Relaxed structures from a DFT study of interstitial H in amorphous In-Zn oxide (In:Zn = 5:1)

They can include metastable forms and reference structures, such as a clean host or a free molecule. Learned potentials proposed many of the starting structures, and made any amorphous part.

A periodic cell (HIn60O102Zn12, charge -1), relaxed in HSE06:
175
Lattice="13.2354 0 0 0 13.2354 0 0 0 13.2354" pbc="T T T"
O 10.912 2.897 0.113
O 3.374 4.267 0.129
Zn 0.025 6.22 0.303
In 6.991 0.283 0.413
In 6.706 6.271 0.39
O 0.768 11.685 0.458
O 8.219 1.968 0.652
In 12.88 2.995 0.732
O 9.278 8.231 0.739
O 4.705 6.871 0.832
O 11.473 10.37 0.849
In 3.814 8.784 1.033
O 6.538 4.193 1.145
O 0.13 0.989 1.245
O 11.28 6.075 1.178
O 1.578 6.299 1.338
In 11.267 8.333 1.254
In 12.101 12.317 1.44
O 5.222 13.013 1.447
Zn 4.776 3.571 1.479
O 3.398 2.115 1.601
O 1.629 9.343 1.665
O 6.474 9.586 1.664
O 3.851 10.811 1.685
Zn 2.381 4.658 1.875
In 1.866 11.38 2.227
O 7.671 12.315 2.26
O 0.866 3.577 2.369
In 8.132 8.537 2.41
O 10.547 13.234 2.407
In 7.733 3.043 2.46
O 6.938 6.786 2.507
In 1.549 1.617 2.814
In 5.87 11.301 2.759
O 11.398 3.54 2.853
O 4.067 4.747 2.914
In 1.325 7.594 2.869
In 4.345 0.83 3.039
In 10.454 5.481 2.97
O 12.411 8.084 3.046
In 4.95 6.564 3.076
O 3.482 7.992 3.15
O 13.21 11.765 3.241
O 2.498 13.038 3.162
O 8.633 4.644 3.405
In 10.763 1.699 3.537
O 5.888 2.372 3.45
In 9.245 12.097 3.616
O 9.483 7.349 3.71
O 8.688 1.805 3.837
O 10.539 10.492 3.941
O 13.014 1.668 4.032
O 7.911 9.724 4.125
In 12.581 9.975 4.133
In 12.931 3.831 4.335
O 0.943 5.832 4.32
O 3.097 2.123 4.382
Zn 4.418 3.537 4.443
O 5.435 12.833 4.417
O 5.031 10.111 4.463
In 7.864 6.165 4.586
O 1.188 8.862 4.594
In 7.032 0.996 4.797
O 11.389 5.412 4.87
In 3.207 9.162 4.935
O 5.896 6.898 5.031
In 12.855 13.092 5.05
O 10.824 0.307 5.183
In 12.646 7.038 5.152
In 9.675 9.058 5.194
O 8.146 12.543 5.376
In 6.495 8.936 5.459
O 3.864 4.861 5.718
O 11.677 8.707 5.783
O 13.039 11.145 5.9
Zn 5.039 11.589 5.931
Zn 2.339 1.932 6.128
O 8.253 7.854 6.148
O 11.281 3.062 6.228
O 0.905 3.486 6.158
In 1.887 5.363 6.176
O 1.241 0.36 6.263
Zn 10.115 4.598 6.319
O 6.397 2.223 6.366
O 8.119 5.027 6.37
O 3.71 7.963 6.546
O 3.206 10.71 6.491
In 10.265 1.323 6.926
In 4.812 6.218 6.94
O 6.476 10.4 6.935
O 0.234 6.459 6.983
In 1.539 11.786 7.082
O 9.865 10.277 7.224
In 8.223 11.659 7.271
In 11.983 10.043 7.407
In 5.35 0.916 7.613
O 3.441 1.949 7.807
In 12.824 2.887 7.761
In 7.162 3.623 7.79
O 12.091 0.934 7.921
O 10.257 5.807 7.916
In 8.32 6.743 7.901
Zn 3.545 9.266 7.935
O 9.001 0.166 8.07
O 2.794 5.637 8.052
O 9.204 2.932 8.183
O 6.158 7.283 8.189
O 5.277 4.6 8.45
In 12.126 6.37 8.52
O 0.037 11.252 8.503
O 11.594 8.511 8.824
Zn 6.654 9.292 8.793
Zn 4.636 11.812 8.855
O 2.662 12.261 8.887
In 3.349 3.801 9.016
O 6.598 1.955 9.128
O 1.221 2.8 9.154
O 12.115 4.236 9.287
O 7.834 5.176 9.263
O 4.845 9.926 9.285
O 7.854 10.898 9.275
O 2.229 8.969 9.391
In 9.701 9.704 9.407
In 2.263 0.984 9.544
O 8.337 8.137 9.492
In 9.854 4.414 9.649
In 2.165 6.849 9.605
In 8.662 1.469 9.716
In 11.861 13.07 9.674
In 6 6.016 9.961
O 0.17 6.685 10.136
In 1.308 11.028 10.137
O 10.708 11.42 10.12
O 5.224 12.902 10.306
O 10.694 1.347 10.43
O 3.626 2.278 10.512
O 4.186 7.046 10.487
O 0.604 13.153 10.531
Zn 5.501 1.557 10.681
O 2.373 4.998 10.712
In 0.506 3.976 10.833
In 12.275 8.23 10.9
Zn 7.922 11.908 10.917
O 10.451 6.004 11
In 3.797 9.114 10.993
O 8.866 3.186 11.142
H 5.637 12.438 11.08
O 10.387 8.897 11.343
O 13.066 10.111 11.301
O 8.231 0.446 11.559
O 5.844 5.158 11.836
In 8.992 7.401 11.755
O 2.593 10.743 11.751
O 7.053 7.854 12.211
In 10.743 10.901 12.201
O 1.053 2.416 12.281
O 8.662 10.762 12.265
In 10.014 1.294 12.435
In 3.629 6.028 12.351
O 6.234 11.953 12.425
O 2.95 0.229 12.479
O 5.693 2.026 12.528
In 7.253 3.522 12.451
O 12.763 4.669 12.546
O 2.615 8.026 12.496
In 0.847 0.258 12.6
O 4.872 9.721 12.631
In 3.327 2.279 12.665
O 11.391 12.906 12.718
In 10.543 4.855 12.789
O 8.533 5.448 12.91
In 1.011 9.601 12.939
In 6.944 9.873 12.905
O 12.757 7.987 12.978
In 4.163 11.858 13.03

A periodic cell (In60O102Zn12), relaxed in r2SCAN:
174
Lattice="13.2354 0 0 0 13.2354 0 0 0 13.2354" pbc="T T T"
O 3.384 4.234 0.13
O 10.889 2.892 0.286
Zn 13.134 6.222 0.35
In 6.77 6.167 0.401
O 0.747 11.692 0.428
In 7.28 13.087 0.437
O 8.212 1.749 0.634
In 12.896 2.998 0.785
O 4.795 6.815 0.846
O 9.019 8.509 0.845
O 11.309 10.428 0.889
O 6.652 4.083 1.095
In 4.188 8.829 1.068
O 11.144 6.156 1.155
O 0.188 0.987 1.251
O 1.532 6.249 1.281
In 11.121 8.39 1.268
Zn 4.856 3.468 1.381
In 12.102 12.344 1.425
O 3.513 1.98 1.542
O 3.632 10.762 1.475
O 5.427 12.734 1.509
O 6.294 9.426 1.744
Zn 2.425 4.654 1.845
O 1.186 9.415 1.876
In 1.802 11.377 2.243
O 7.89 12.092 2.316
O 10.595 0.113 2.387
In 7.801 2.893 2.42
O 0.966 3.549 2.376
O 6.95 6.656 2.538
In 8.03 8.48 2.629
In 1.644 1.583 2.792
O 11.515 3.606 2.838
O 4.126 4.653 2.836
In 1.28 7.559 2.823
In 4.451 0.715 2.987
In 10.499 5.51 3.014
In 6.124 11.19 2.969
In 4.93 6.499 3.108
O 3.451 7.962 3.104
O 12.288 7.996 3.094
O 2.562 12.979 3.204
O 13.148 11.784 3.264
O 8.713 4.52 3.403
O 5.946 2.305 3.522
In 10.849 1.782 3.573
O 9.425 7.316 3.828
In 9.408 12.259 3.758
O 8.738 1.693 3.878
O 13.079 1.669 4.04
O 10.481 10.469 3.994
In 12.544 9.929 4.093
O 3.152 2.073 4.349
In 13.042 3.853 4.313
O 0.966 5.798 4.325
O 7.696 9.728 4.257
Zn 4.422 3.505 4.397
O 4.955 10.056 4.406
O 5.473 12.819 4.533
In 7.853 6.021 4.57
O 1.121 8.704 4.692
In 7.036 1.037 4.949
O 11.434 5.404 4.918
In 3.132 9.132 4.903
O 5.923 6.748 5.045
In 12.911 13.07 5.037
O 10.851 0.233 5.149
In 12.675 7.062 5.199
In 9.584 9.114 5.301
O 8.163 12.584 5.48
In 6.299 8.836 5.65
O 3.865 4.853 5.666
O 11.611 8.692 5.839
Zn 4.954 11.48 5.832
O 13.086 11.098 5.888
Zn 2.356 1.913 6.065
O 11.286 2.975 6.171
O 0.935 3.462 6.176
In 1.898 5.337 6.198
O 1.252 0.369 6.318
Zn 10.216 4.58 6.322
O 8.159 7.935 6.253
O 8.2 5.021 6.411
O 4.134 8.13 6.476
O 3.2 10.704 6.493
O 6.516 2.218 6.591
In 10.266 1.246 6.902
In 4.857 6.147 6.956
O 0.305 6.499 7.04
O 6.321 10.518 6.979
In 1.533 11.774 7.123
O 9.838 10.338 7.272
In 11.985 10.044 7.408
In 8.114 11.677 7.367
O 3.387 2.019 7.741
In 12.844 2.819 7.748
O 12.088 0.874 7.923
In 7.331 3.718 7.917
O 10.33 5.799 7.905
In 8.397 6.732 7.897
Zn 3.62 9.269 7.94
O 2.882 5.717 8.041
O 9.017 0.151 8.125
In 5.341 1.532 8.139
O 9.325 2.941 8.218
O 6.189 7.252 8.254
O 5.318 4.562 8.458
O 0.018 11.259 8.539
In 12.168 6.418 8.575
O 11.564 8.544 8.907
Zn 6.686 9.204 8.892
O 2.725 12.235 8.926
In 3.31 3.83 9.078
O 1.238 2.786 9.175
Zn 4.582 11.662 9.192
O 5.748 13.069 9.17
O 12.18 4.233 9.264
O 2.291 8.986 9.346
O 7.951 5.253 9.388
O 4.9 9.824 9.371
In 9.731 9.757 9.424
O 7.826 10.814 9.364
O 6.773 2.311 9.538
O 8.412 8.122 9.48
In 2.238 0.954 9.605
In 2.153 6.885 9.616
In 8.771 1.48 9.745
In 10.004 4.384 9.667
In 11.861 13.059 9.73
In 6.002 6.011 10.018
O 0.179 6.736 10.222
In 1.326 10.95 10.156
O 10.675 11.44 10.234
O 3.79 2.148 10.368
O 10.799 1.434 10.476
O 0.61 13.107 10.537
O 4.154 7.028 10.56
O 2.364 4.985 10.71
In 0.481 3.972 10.855
O 10.611 6.045 10.947
Zn 7.513 11.95 10.872
Zn 5.734 1.011 10.952
In 12.153 8.238 11.017
In 3.898 9.092 11.102
O 9.057 3.266 11.309
O 13.164 10.016 11.341
In 8.928 7.233 11.437
O 8.268 0.44 11.483
O 10.197 8.973 11.475
O 2.7 10.737 11.716
O 5.84 5.102 11.853
O 5.934 12.527 11.961
O 7.013 7.728 12.062
O 2.974 0.235 12.313
O 1.09 2.426 12.26
In 7.194 3.411 12.315
In 10.472 11.02 12.31
In 3.611 6.035 12.424
In 10.008 1.345 12.487
O 5.576 2.12 12.529
In 0.881 0.266 12.594
In 3.398 2.282 12.55
O 12.713 4.649 12.578
O 5.178 9.856 12.575
O 8.334 11.228 12.611
O 2.752 8.119 12.69
O 11.352 12.936 12.727
In 10.503 4.797 12.778
O 8.583 5.56 12.815
In 1.069 9.57 13.032
In 4.205 11.873 12.981
O 12.686 8.006 13.061
In 7.232 9.552 13.058
